Relaxed surfaces of Er2MoO6 (C2/c)

Miller indices refer to the conventional cell with roughly a = 16.3 Å, b = 11.0 Å, c = 5.3 Å, beta = 108.6°. A slab's termination, or an adsorbate's site, needn't be the most stable one. Unless it was free, the lattice is the bulk crystal's, which may come from another functional.

A (42-1) slab with H2O added as an adsorbate (Er24H2Mo12O73), relaxed in r2SCAN with the first 54 atoms held:
111
Lattice="9.8242 0 0 -3.123 14.873 0 0 0 25.0591" pbc="T T F"
O 6.768 1.956 6.422
O 2.291 6.838 6.729
O 4.759 4.913 7.19
O -1.296 13.671 7.28
O 7.551 4.655 7.428
O 0.051 9.832 7.443
O 5.571 11.287 7.441
O 8.319 0.035 7.705
O 1.111 2.471 7.733
O 6.595 7.316 7.668
O 2.853 9.512 7.806
O 2.207 12.083 7.8
Mo 6.893 1.402 8.008
Mo 6.148 5.547 8.008
Er -2.12 11.831 8.065
Er 0.671 13.831 8.22
O 2.762 14.699 8.188
Er 0.601 0.365 8.28
Er 3.212 2.836 8.302
Mo 1.487 10.498 8.309
Er -0.263 3.913 8.394
Mo 2.421 6.67 8.408
Er -1.167 8.121 8.372
Er 5.182 9.393 8.35
Er 4.483 12.96 8.377
O 2.036 4.9 8.608
O 5.509 2.421 8.831
O 4.094 7.29 8.827
O 7.371 9.715 8.816
O 2.854 0.756 8.921
O 8.272 2.306 8.967
O 0.949 7.606 8.961
O -0.071 12.008 9.096
O 6.531 13.088 9.247
O 8.475 6.051 9.426
O 5.786 5.243 9.752
O 4.154 10.937 9.779
O 1.419 10.138 10.082
O 3.25 3.016 10.344
O 0.356 0.577 10.459
O 0.026 4.052 10.511
O 5.794 8.81 10.516
O 1.418 13.957 10.541
O -1.024 8.473 10.579
O 4.144 13.598 10.646
O 2.53 6.524 10.815
Mo 7.4 9.512 11.03
O -1.971 11.225 10.952
Er 2.565 0.881 11.111
O 6.862 1.299 11.06
Er 5.382 3.162 11.092
Mo 8.417 5.575 11.162
Er 4.647 6.745 11.199
Er 0.238 12 11.248
Er 1.232 8.198 11.311
Er 6.63 13.452 11.348
Mo 2.88 14.626 11.392
Er 9.041 2.164 11.468
O 7.555 4.023 11.502
Er 2.03 4.44 11.452
Mo 3.884 10.713 11.54
O 3.44 8.996 11.646
O -1.074 13.669 11.767
O 7.154 6.6 11.908
O 0.058 6.237 12.015
O 5.496 11.4 12.05
O 2.488 11.749 11.988
O 4.574 1.264 12.057
O 4.242 4.741 12.102
O 1.348 2.309 12.209
O 0.043 10.056 12.467
O 8.669 0.094 12.784
O 7.135 9.262 12.779
O 2.86 14.172 13.127
O 4.771 7.105 13.303
O 1.529 8.193 13.463
O 6.153 2.996 13.621
O 1.749 4.561 13.646
O 0.496 12.589 13.555
O 8.919 2.908 13.726
O -2.639 12.929 13.737
O 3.914 10.532 13.783
O 2.559 0.418 13.901
Mo -0.962 13.536 14.093
Er 4.881 1.346 14.189
Er 6.812 7.231 14.18
Mo -0.029 9.708 14.246
Er 6.094 10.803 14.213
Er 2.618 12.163 14.238
Er 1.387 2.474 14.256
Er 3.995 4.941 14.282
Er 0.8 6.366 14.335
O 8.529 5.502 14.353
Er 3.588 8.379 14.457
Mo 5.243 14.68 14.541
Mo 7.53 3.917 14.553
O -1.397 10.699 14.74
O 3.497 2.813 14.831
O -0.738 8.121 14.769
O 6.1 5.285 14.857
O 4.748 12.936 14.918
O 7.001 0.736 15.12
O 5.718 8.908 15.112
O 1.391 10.393 15.111
O -0.038 0.452 15.321
O 2.775 6.533 15.264
O -0.752 13.377 15.8
O 1.775 13.902 15.81
O 7.675 3.386 16.147
H 0.831 13.698 16.083
H 2.29 14.17 16.58
